Relaxed structures from a DFT study of CH3CCH adsorbed on Hf/N-terminated HfN(100)

They can include metastable forms and reference structures, such as a clean host or a free molecule. Learned potentials proposed many of the starting structures, and made any amorphous part.

A slab (C3H4Hf40N40), relaxed in rev-vdW-DF2 with the first 40 atoms held:
87
Lattice="10.1277 0 0 0 10.1277 0 0 0 25" pbc="T T F"
N 0.01 0 6
Hf 5.074 0 6
N 3.048 1.013 6
Hf 8.112 1.013 6
Hf 1.023 2.026 6
N 6.087 2.026 6
Hf 4.061 3.038 6
N 9.125 3.038 6
N 2.035 4.051 6
Hf 7.099 4.051 6
Hf 0.01 5.064 6
N 5.074 5.064 6
Hf 3.048 6.077 6
N 8.112 6.077 6
N 1.023 7.089 6
Hf 6.087 7.089 6
N 4.061 8.102 6
Hf 9.125 8.102 6
Hf 2.035 9.115 6
N 7.099 9.115 6
Hf 0.01 0 8.265
N 5.074 0 8.265
Hf 3.048 1.013 8.265
N 8.112 1.013 8.265
N 1.023 2.026 8.265
Hf 6.087 2.026 8.265
N 4.061 3.038 8.265
Hf 9.125 3.038 8.265
Hf 2.035 4.051 8.265
N 7.099 4.051 8.265
N 0.01 5.064 8.265
Hf 5.074 5.064 8.265
N 3.048 6.077 8.265
Hf 8.112 6.077 8.265
Hf 1.023 7.089 8.265
N 6.087 7.089 8.265
Hf 4.061 8.102 8.265
N 9.125 8.102 8.265
N 2.035 9.115 8.265
Hf 7.099 9.115 8.265
Hf 5.075 0.008 10.515
Hf 8.15 0.991 10.537
Hf 1.003 1.99 10.536
Hf 4.063 3.049 10.526
Hf 7.102 4.032 10.533
Hf 0.02 5.075 10.537
N 5.07 5.072 10.545
Hf 3.03 6.088 10.534
Hf 6.087 7.081 10.518
Hf 9.155 8.12 10.511
Hf 2 9.116 10.51
N 3.047 1.014 10.56
N 6.098 2.013 10.556
N 9.129 3.038 10.57
N 2.034 4.041 10.575
N 8.116 6.077 10.565
N 1.018 7.096 10.614
N 4.055 8.106 10.563
N 7.103 9.109 10.56
N 0.012 10.124 10.574
Hf 3.066 1.023 12.701
Hf 6.081 2.036 12.706
Hf 9.129 3.012 12.722
Hf 2.045 4.067 12.723
Hf 5.077 5.056 12.705
Hf 8.094 6.057 12.706
Hf 4.076 8.099 12.701
N 9.029 8.084 12.7
Hf 7.088 9.112 12.7
N 2.123 9.16 12.699
N 5.077 0.001 12.843
N 8.138 0.99 12.828
N 1.021 1.999 12.828
N 6.09 7.085 12.847
N 4.057 3.042 12.861
N 7.107 4.036 12.864
N 0.012 5.064 12.859
N 3.038 6.087 12.861
Hf 1.005 7.134 12.885
Hf 0.055 10.002 13.156
C 0.591 8.393 14.892
C 0.18 9.62 15.293
H 0.85 7.643 15.682
C 0.026 10.107 16.7
H 9.119 0.31 16.892
H 0.663 0.861 16.884
H 0.284 9.335 17.448

A slab (C3H4Hf40N40), relaxed in rev-vdW-DF2 with the first 40 atoms held:
87
Lattice="10.1277 0 0 0 10.1277 0 0 0 25" pbc="T T F"
N 0.01 0 6
Hf 5.074 0 6
N 3.048 1.013 6
Hf 8.112 1.013 6
Hf 1.023 2.026 6
N 6.087 2.026 6
Hf 4.061 3.038 6
N 9.125 3.038 6
N 2.035 4.051 6
Hf 7.099 4.051 6
Hf 0.01 5.064 6
N 5.074 5.064 6
Hf 3.048 6.077 6
N 8.112 6.077 6
N 1.023 7.089 6
Hf 6.087 7.089 6
N 4.061 8.102 6
Hf 9.125 8.102 6
Hf 2.035 9.115 6
N 7.099 9.115 6
Hf 0.01 0 8.265
N 5.074 0 8.265
Hf 3.048 1.013 8.265
N 8.112 1.013 8.265
N 1.023 2.026 8.265
Hf 6.087 2.026 8.265
N 4.061 3.038 8.265
Hf 9.125 3.038 8.265
Hf 2.035 4.051 8.265
N 7.099 4.051 8.265
N 0.01 5.064 8.265
Hf 5.074 5.064 8.265
N 3.048 6.077 8.265
Hf 8.112 6.077 8.265
Hf 1.023 7.089 8.265
N 6.087 7.089 8.265
Hf 4.061 8.102 8.265
N 9.125 8.102 8.265
N 2.035 9.115 8.265
Hf 7.099 9.115 8.265
Hf 5.069 0 10.522
Hf 8.117 1.013 10.523
Hf 1.032 2.027 10.529
Hf 4.074 3.063 10.534
Hf 7.088 4.088 10.519
Hf 10.116 5.079 10.532
Hf 3.071 6.061 10.532
Hf 6.099 7.053 10.519
Hf 9.112 8.078 10.533
Hf 2.027 9.114 10.528
N 3.053 1.018 10.553
N 6.092 2.033 10.563
N 9.12 3.043 10.565
N 2.03 4.055 10.568
N 5.08 5.066 10.579
N 8.107 6.074 10.585
N 1.028 7.086 10.568
N 4.066 8.097 10.564
N 7.094 9.108 10.563
N 0.005 10.123 10.554
Hf 0.012 0.002 12.707
Hf 3.047 1.011 12.707
Hf 6.088 2.02 12.707
Hf 9.127 3.029 12.709
Hf 2.035 4.046 12.719
N 7.114 4.001 12.71
Hf 1.025 7.095 12.719
N 6.07 7.139 12.71
Hf 4.059 8.111 12.709
Hf 7.098 9.121 12.708
N 8.113 1.017 12.849
N 5.074 10.124 12.849
N 1.027 2.029 12.856
N 4.068 3.043 12.858
N 0.005 5.062 12.853
N 3.054 6.079 12.856
N 9.119 8.098 12.855
N 2.032 9.113 12.856
Hf 5.083 5.067 12.973
Hf 8.103 6.073 12.99
C 5.927 5.35 15.098
C 7.226 5.782 15.065
H 7.72 5.949 16.05
C 5.197 5.111 16.402
H 4.824 4.072 16.473
H 4.301 5.753 16.485
H 5.836 5.304 17.285

A slab (C3H4Hf40N40), relaxed in rev-vdW-DF2 with the first 40 atoms held:
87
Lattice="10.1277 0 0 0 10.1277 0 0 0 25" pbc="T T F"
N 0.01 0 6
Hf 5.074 0 6
N 3.048 1.013 6
Hf 8.112 1.013 6
Hf 1.023 2.026 6
N 6.087 2.026 6
Hf 4.061 3.038 6
N 9.125 3.038 6
N 2.035 4.051 6
Hf 7.099 4.051 6
Hf 0.01 5.064 6
N 5.074 5.064 6
Hf 3.048 6.077 6
N 8.112 6.077 6
N 1.023 7.089 6
Hf 6.087 7.089 6
N 4.061 8.102 6
Hf 9.125 8.102 6
Hf 2.035 9.115 6
N 7.099 9.115 6
Hf 0.01 0 8.265
N 5.074 0 8.265
Hf 3.048 1.013 8.265
N 8.112 1.013 8.265
N 1.023 2.026 8.265
Hf 6.087 2.026 8.265
N 4.061 3.038 8.265
Hf 9.125 3.038 8.265
Hf 2.035 4.051 8.265
N 7.099 4.051 8.265
N 0.01 5.064 8.265
Hf 5.074 5.064 8.265
N 3.048 6.077 8.265
Hf 8.112 6.077 8.265
Hf 1.023 7.089 8.265
N 6.087 7.089 8.265
Hf 4.061 8.102 8.265
N 9.125 8.102 8.265
N 2.035 9.115 8.265
Hf 7.099 9.115 8.265
Hf 5.084 0.009 10.542
Hf 8.104 1.031 10.535
Hf 1.015 2.028 10.525
Hf 4.081 3.018 10.525
Hf 7.105 4.048 10.458
Hf 10.105 5.06 10.527
Hf 3.038 6.092 10.519
Hf 6.105 7.087 10.532
Hf 9.117 8.081 10.533
Hf 2.044 9.121 10.546
N 3.053 1.02 10.565
N 6.09 2.025 10.609
N 9.123 3.038 10.6
N 2.034 4.056 10.572
N 5.062 5.065 10.553
N 8.107 6.073 10.613
N 1.011 7.085 10.559
N 4.075 8.102 10.555
N 7.107 9.118 10.584
N 0.002 10.125 10.574
N 6.995 4.097 12.528
Hf 0.027 0.018 12.717
Hf 3.075 1.006 12.723
Hf 2.029 4.049 12.71
Hf 5.049 5.075 12.695
Hf 1.024 7.104 12.71
Hf 4.051 8.099 12.706
Hf 7.102 9.091 12.734
N 8.13 0.954 12.798
N 4.071 3.045 12.848
N 0.059 5.085 12.784
N 3.041 6.076 12.848
N 9.121 8.08 12.846
N 5.094 0.012 12.86
N 1.016 2.035 12.856
Hf 6.186 2.11 12.936
Hf 9.086 3.058 12.854
N 6.092 7.075 12.86
N 2.039 9.123 12.871
Hf 8.102 5.926 12.951
C 7.451 3.075 14.821
C 8.105 4.311 14.776
H 8.723 4.527 15.679
H 7.774 1.139 15.782
C 7.588 2.196 16.052
H 6.643 2.199 16.623
H 8.392 2.523 16.74

A slab (C3H4Hf40N40), relaxed in rev-vdW-DF2 with the first 40 atoms held:
87
Lattice="10.1277 0 0 0 10.1277 0 0 0 25" pbc="T T F"
N 0.01 0 6
Hf 5.074 0 6
N 3.048 1.013 6
Hf 8.112 1.013 6
Hf 1.023 2.026 6
N 6.087 2.026 6
Hf 4.061 3.038 6
N 9.125 3.038 6
N 2.035 4.051 6
Hf 7.099 4.051 6
Hf 0.01 5.064 6
N 5.074 5.064 6
Hf 3.048 6.077 6
N 8.112 6.077 6
N 1.023 7.089 6
Hf 6.087 7.089 6
N 4.061 8.102 6
Hf 9.125 8.102 6
Hf 2.035 9.115 6
N 7.099 9.115 6
Hf 0.01 0 8.265
N 5.074 0 8.265
Hf 3.048 1.013 8.265
N 8.112 1.013 8.265
N 1.023 2.026 8.265
Hf 6.087 2.026 8.265
N 4.061 3.038 8.265
Hf 9.125 3.038 8.265
Hf 2.035 4.051 8.265
N 7.099 4.051 8.265
N 0.01 5.064 8.265
Hf 5.074 5.064 8.265
N 3.048 6.077 8.265
Hf 8.112 6.077 8.265
Hf 1.023 7.089 8.265
N 6.087 7.089 8.265
Hf 4.061 8.102 8.265
N 9.125 8.102 8.265
N 2.035 9.115 8.265
Hf 7.099 9.115 8.265
Hf 8.097 0.991 10.532
Hf 1.022 2.034 10.529
Hf 4.062 3.03 10.528
Hf 7.115 4.073 10.532
Hf 10.114 5.076 10.534
Hf 3.049 6.072 10.522
Hf 6.123 7.102 10.519
Hf 9.088 8.091 10.519
Hf 2.036 9.12 10.522
Hf 5.098 10.115 10.534
N 3.054 1.008 10.554
N 6.09 2.03 10.568
N 9.121 3.033 10.568
N 2.03 4.056 10.553
N 5.08 5.069 10.565
N 8.11 6.083 10.579
N 1.015 7.095 10.563
N 4.068 8.097 10.563
N 7.102 9.11 10.585
N 0.005 10.123 10.565
Hf 0.019 0.002 12.709
Hf 3.046 1.015 12.707
Hf 6.082 2.028 12.719
Hf 9.13 3.038 12.719
Hf 2.038 4.049 12.707
Hf 5.065 5.062 12.709
Hf 1.028 7.091 12.707
N 6.037 7.073 12.71
Hf 4.055 8.1 12.708
N 9.175 8.117 12.71
N 3.053 6.076 12.849
N 2.031 9.116 12.849
N 8.114 1.008 12.853
N 1.02 2.03 12.856
N 4.064 3.034 12.856
N 7.098 4.056 12.855
N 0.006 5.071 12.858
N 5.078 10.122 12.855
Hf 8.109 6.086 12.973
Hf 7.103 9.105 12.99
C 7.831 6.931 15.098
C 7.395 8.228 15.066
H 7.231 8.723 16.05
C 8.078 6.203 16.402
H 7.455 5.293 16.48
H 9.124 5.851 16.476
H 7.868 6.836 17.285

A slab (C3H4Hf40N40), relaxed in rev-vdW-DF2 with the first 40 atoms held:
87
Lattice="10.1277 0 0 0 10.1277 0 0 0 25" pbc="T T F"
N 0.01 0 6
Hf 5.074 0 6
N 3.048 1.013 6
Hf 8.112 1.013 6
Hf 1.023 2.026 6
N 6.087 2.026 6
Hf 4.061 3.038 6
N 9.125 3.038 6
N 2.035 4.051 6
Hf 7.099 4.051 6
Hf 0.01 5.064 6
N 5.074 5.064 6
Hf 3.048 6.077 6
N 8.112 6.077 6
N 1.023 7.089 6
Hf 6.087 7.089 6
N 4.061 8.102 6
Hf 9.125 8.102 6
Hf 2.035 9.115 6
N 7.099 9.115 6
Hf 0.01 0 8.265
N 5.074 0 8.265
Hf 3.048 1.013 8.265
N 8.112 1.013 8.265
N 1.023 2.026 8.265
Hf 6.087 2.026 8.265
N 4.061 3.038 8.265
Hf 9.125 3.038 8.265
Hf 2.035 4.051 8.265
N 7.099 4.051 8.265
N 0.01 5.064 8.265
Hf 5.074 5.064 8.265
N 3.048 6.077 8.265
Hf 8.112 6.077 8.265
Hf 1.023 7.089 8.265
N 6.087 7.089 8.265
Hf 4.061 8.102 8.265
N 9.125 8.102 8.265
N 2.035 9.115 8.265
Hf 7.099 9.115 8.265
Hf 5.065 -0.001 10.528
Hf 8.107 1.012 10.522
Hf 1.028 2.025 10.523
Hf 4.07 3.039 10.529
Hf 7.112 4.075 10.534
Hf 10.126 5.101 10.519
Hf 3.026 6.092 10.532
Hf 6.109 7.074 10.532
Hf 9.138 8.066 10.519
Hf 2.023 9.091 10.534
N 3.044 1.008 10.554
N 6.091 2.031 10.553
N 9.13 3.046 10.563
N 2.031 4.056 10.565
N 5.069 5.068 10.568
N 8.118 6.079 10.579
N 1.018 7.087 10.585
N 4.066 8.098 10.568
N 7.104 9.109 10.565
N 0.004 10.12 10.563
Hf 0.008 0.006 12.708
Hf 3.051 1.015 12.707
Hf 6.085 2.024 12.707
Hf 9.126 3.033 12.707
Hf 2.038 4.042 12.709
N 0.025 5.014 12.71
Hf 5.073 5.059 12.719
Hf 4.063 8.107 12.719
N 9.108 8.152 12.71
Hf 7.098 9.123 12.709
N 8.112 1.008 12.849
N 1.024 2.03 12.849
N 4.065 3.041 12.856
N 7.106 4.055 12.858
N 3.043 6.075 12.853
N 6.092 7.091 12.855
N 2.03 9.111 12.855
N 5.07 10.125 12.856
Hf 8.121 6.08 12.973
Hf 1.013 7.086 12.992
C 8.965 6.362 15.099
C 0.135 6.797 15.067
H 0.625 6.966 16.053
C 8.236 6.123 16.403
H 7.875 5.081 16.477
H 7.332 6.755 16.478
H 8.872 6.33 17.284
